Relaxed surfaces of Ta6Ni16Ge3As4 (I4/mmm)

Miller indices refer to the conventional cell with roughly a = 8.0 Å, c = 11.3 Å. A slab's termination, or an adsorbate's site, needn't be the most stable one. Unless it was free, the lattice is the bulk crystal's, which may come from another functional.

A (101) slab (8 As, 6 Ge, 32 Ni and 12 Ta atoms), relaxed in r2SCAN with the first 22 atoms held:
58
Lattice="7.9916 0 0 3.9958 6.9536 0 0 0 26.8097" pbc="T T F"
Ni 7.992 2.218 11.271
Ni 5.866 5.941 11.289
Ni 10.117 5.941 11.289
Ge 3.996 0.065 12.045
Ge 7.992 0.065 12.045
Ni 3.996 2.393 12.046
As 5.994 3.542 12.045
As 9.99 3.542 12.045
Ni 7.992 4.69 12.044
Ni 1.87 1.143 12.802
Ni 6.121 1.143 12.802
Ni 3.996 4.866 12.819
Ta 7.992 2.835 13.99
Ta 6.401 5.637 14.014
Ta 9.582 5.637 14.014
Ni 3.996 0.857 14.235
Ni 2.659 3.163 14.22
Ni 5.333 3.163 14.22
Ni 7.992 0.068 14.333
As 1.998 1.246 15.316
As 5.994 1.246 15.316
Ge 3.996 4.723 15.316
As 6.106 5.588 6.877
As 9.877 5.588 6.877
Ta 3.996 0.434 7.695
Ni 1.468 0.706 7.825
Ni 6.523 0.706 7.825
Ta 2.549 3.197 7.846
Ta 5.443 3.197 7.846
Ni 3.996 5.486 7.802
Ni 7.992 4.666 7.889
Ge 7.992 2.366 8.647
Ni 7.992 0.011 9.706
Ni 7.992 6.241 9.815
Ni 6.634 3.967 9.875
Ni 9.349 3.967 9.875
Ta 2.344 1.315 10.087
Ta 5.648 1.315 10.087
Ta 3.996 4.39 10.069
Ni 7.992 1.663 16.404
Ni 3.996 2.409 16.382
Ni 5.38 6.259 16.437
Ni 10.603 6.259 16.437
Ta 6.408 3.815 16.564
Ta 9.575 3.815 16.564
Ta 7.992 6.58 16.568
Ni 2.109 1.356 17.824
Ni 5.883 1.356 17.824
Ni 3.996 4.584 17.764
Ni 7.992 0.09 18.428
Ni 7.992 4.743 18.352
Ge 7.992 2.394 18.708
As 5.973 5.921 18.741
As 10.01 5.921 18.741
Ge 3.996 2.426 18.806
Ni 3.996 0.142 19.014
Ni 5.963 3.585 19.016
Ni 10.02 3.585 19.016

A (001) slab (8 As, 6 Ge, 32 Ni and 12 Ta atoms), relaxed in r2SCAN:
58
Lattice="7.9916 0 0 0 7.9916 0 0 0 26.2818" pbc="T T F"
As 5.791 2.2 7.574
As 2.2 5.791 7.574
Ni 3.724 1.446 8.409
Ni 1.446 3.724 8.409
Ni 6.545 4.268 8.409
Ni 4.268 6.545 8.409
Ta 3.996 3.996 8.718
Ni 5.97 0.202 8.97
Ni 7.79 2.022 8.97
Ni 0.202 5.97 8.97
Ni 2.022 7.79 8.97
Ge 0 0 10.074
Ge 3.996 0 10.258
Ta 2.292 2.292 10.325
Ge 0 3.996 10.258
Ta 5.7 5.7 10.325
Ta 5.586 2.406 10.374
Ta 2.406 5.586 10.374
Ni 6.191 0.007 11.65
Ni 7.984 1.8 11.65
Ni 0.007 6.191 11.65
Ni 1.8 7.984 11.65
Ni 3.971 1.297 12.186
Ni 1.297 3.971 12.186
Ni 6.695 4.02 12.186
Ni 4.02 6.695 12.186
Ta 3.996 3.996 12.471
As 5.979 2.013 13.127
As 2.013 5.979 13.127
As 1.983 1.983 13.155
As 6.009 6.009 13.155
Ta 0 0 13.81
Ni 5.293 0.024 14.096
Ni 7.967 2.699 14.096
Ni 0.024 5.293 14.096
Ni 2.699 7.967 14.096
Ni 3.988 2.196 14.631
Ni 2.196 3.988 14.631
Ni 5.796 4.003 14.631
Ni 4.003 5.796 14.631
Ta 1.59 1.59 15.907
Ta 6.402 6.402 15.907
Ge 3.996 0 16.023
Ta 6.288 1.704 15.957
Ge 0 3.996 16.023
Ta 1.704 6.288 15.957
Ge 3.996 3.996 16.207
Ni 3.794 1.974 17.312
Ni 1.974 3.794 17.312
Ni 6.018 4.198 17.312
Ni 4.198 6.018 17.312
Ta 0 0 17.564
Ni 5.442 0.272 17.873
Ni 7.719 2.55 17.873
Ni 0.272 5.442 17.873
Ni 2.55 7.719 17.873
As 1.796 1.796 18.708
As 6.196 6.196 18.708

A (112) slab (12 As, 9 Ge, 48 Ni and 18 Ta atoms), relaxed in r2SCAN with the first 29 atoms held:
87
Lattice="8.0199 0 0 0 11.3019 0 0 0 25.6073" pbc="T T F"
Ge 3.925 0 11.47
As 7.935 0 11.47
Ni 2.059 1.323 11.46
Ni 5.792 1.323 11.481
Ta 3.925 3.402 11.47
Ni 1.248 3.771 11.479
Ni 6.602 3.771 11.461
As 7.935 5.651 11.47
Ni 1.248 7.531 11.479
Ni 6.602 7.531 11.461
Ta 3.925 7.9 11.47
Ni 2.059 9.979 11.46
Ni 5.792 9.979 11.481
Ni 7.935 1.88 12.803
Ni 7.935 9.422 12.803
Ta 2.289 5.651 13.095
Ta 5.51 5.651 13.066
Ni 3.923 1.323 13.337
Ni 3.923 9.979 13.337
As 1.906 2.825 13.475
Ge 5.916 2.825 13.475
As 1.906 8.476 13.475
Ge 5.916 8.476 13.475
Ni 7.91 4.328 13.614
Ni 7.91 6.973 13.614
Ta 1.523 0 13.855
Ta 6.322 0 13.884
Ni 3.897 3.771 14.147
Ni 3.897 7.531 14.147
Ge 7.964 5.651 7.087
As 3.963 0 7.331
As 3.948 5.651 7.289
Ni 2.45 1.825 7.478
Ni 5.414 1.851 7.491
Ni 2.45 9.476 7.478
Ni 5.414 9.451 7.491
Ni 1.803 4.353 7.617
Ni 6.103 4.358 7.615
Ni 1.803 6.949 7.617
Ni 6.103 6.944 7.615
Ta 7.948 2.369 7.739
Ta 7.948 8.933 7.739
Ni 3.95 3.763 8.676
Ni 3.95 7.538 8.676
Ta 1.477 0 9.004
Ta 6.392 0 9.004
Ni 7.972 4.399 9.318
Ni 7.972 6.903 9.318
Ge 2.007 2.836 9.507
As 5.855 2.823 9.517
Ge 2.007 8.466 9.507
As 5.855 8.478 9.517
Ni 3.927 1.287 9.554
Ni 3.927 10.014 9.554
Ta 2.453 5.651 9.9
Ta 5.471 5.651 9.853
Ni 7.941 1.958 10.182
Ni 7.941 9.344 10.182
As 3.91 0 15.357
Ni 2.557 1.931 15.493
Ni 5.24 1.949 15.529
Ta 7.9 2.196 15.518
Ni 1.743 4.295 15.465
Ni 6.049 4.319 15.454
As 3.903 5.651 15.468
Ni 1.743 7.007 15.465
Ni 6.049 6.983 15.454
Ta 7.9 9.105 15.518
Ni 2.557 9.371 15.493
Ni 5.24 9.353 15.529
Ge 7.913 5.651 15.556
Ni 3.883 3.779 16.88
Ni 3.883 7.523 16.88
Ta 1.656 0 16.977
Ta 6.124 0 16.986
Ni 3.869 1.239 17.52
Ni 7.909 4.279 17.454
Ta 2.066 5.651 17.521
Ta 5.712 5.651 17.538
Ni 7.909 7.023 17.454
Ni 3.869 10.063 17.52
Ge 1.882 2.806 17.701
As 5.895 2.815 17.707
Ge 1.882 8.496 17.701
As 5.895 8.487 17.707
Ni 7.904 1.467 17.937
Ni 7.904 9.835 17.937

A (100) slab (12 As, 9 Ge, 48 Ni and 18 Ta atoms), relaxed in r2SCAN with the first 29 atoms held:
87
Lattice="7.9916 0 0 0 11.3818 0 0 0 25.5504" pbc="T T F"
Ni 3.996 3.785 11.446
Ni 3.996 7.597 11.446
Ta 1.59 0 11.699
Ta 6.401 0 11.699
Ni 0 4.374 11.979
Ni 0 7.008 11.979
As 1.998 2.845 12.107
As 5.994 2.845 12.107
As 1.998 8.536 12.107
As 5.994 8.536 12.107
Ni 3.996 1.317 12.234
Ni 3.996 10.065 12.234
Ta 2.405 5.691 12.514
Ta 5.586 5.691 12.514
Ni 0 1.906 12.767
Ni 0 9.476 12.767
Ge 0 0 14.105
Ge 3.996 0 14.105
Ni 2.125 1.317 14.105
Ni 5.866 1.317 14.105
Ta 3.996 3.385 14.105
Ni 1.337 3.785 14.105
Ni 6.655 3.785 14.105
Ge 0 5.691 14.105
Ni 1.337 7.597 14.105
Ni 6.655 7.597 14.105
Ta 3.996 7.997 14.105
Ni 2.125 10.065 14.105
Ni 5.866 10.065 14.105
Ni 0 1.403 7.629
Ni 0 9.979 7.629
As 1.985 2.836 7.881
As 6.006 2.836 7.881
As 1.985 8.546 7.881
As 6.006 8.546 7.881
Ni 3.996 1.23 8.076
Ta 2.198 5.691 8.066
Ta 5.794 5.691 8.066
Ni 3.996 10.151 8.076
Ni 0 4.329 8.151
Ni 0 7.052 8.151
Ta 1.778 0 8.605
Ta 6.214 0 8.605
Ni 3.996 3.801 8.714
Ni 3.996 7.58 8.714
Ta 0 2.231 10.044
Ge 0 5.691 10.045
Ta 0 9.151 10.044
Ni 2.642 1.956 10.07
Ni 5.35 1.956 10.07
Ni 1.867 4.352 10.13
Ni 6.125 4.352 10.13
Ge 3.996 5.691 10.137
Ni 1.867 7.03 10.13
Ni 6.125 7.03 10.13
Ni 2.642 9.425 10.07
Ni 5.35 9.425 10.07
Ge 3.996 0 10.216
Ni 0 1.968 15.395
Ni 0 9.414 15.395
Ta 2.482 5.691 15.649
Ta 5.51 5.691 15.649
Ni 3.996 1.291 16.009
Ni 3.996 10.091 16.009
As 2.069 2.855 16.06
As 5.922 2.855 16.06
As 2.069 8.527 16.06
As 5.922 8.527 16.06
Ni 0 4.433 16.243
Ni 0 6.948 16.243
Ta 1.556 0 16.609
Ta 6.436 0 16.609
Ni 3.996 3.775 16.867
Ni 3.996 7.606 16.867
Ta 0 2.378 17.838
Ta 0 9.004 17.838
Ni 1.876 4.416 17.946
Ni 6.116 4.416 17.946
Ni 1.876 6.966 17.946
Ni 6.116 6.966 17.946
Ni 2.535 1.87 18.07
Ni 5.457 1.87 18.07
Ni 2.535 9.512 18.07
Ni 5.457 9.512 18.07
Ge 3.996 0 18.236
Ge 3.996 5.691 18.208
Ge 0 5.691 18.45
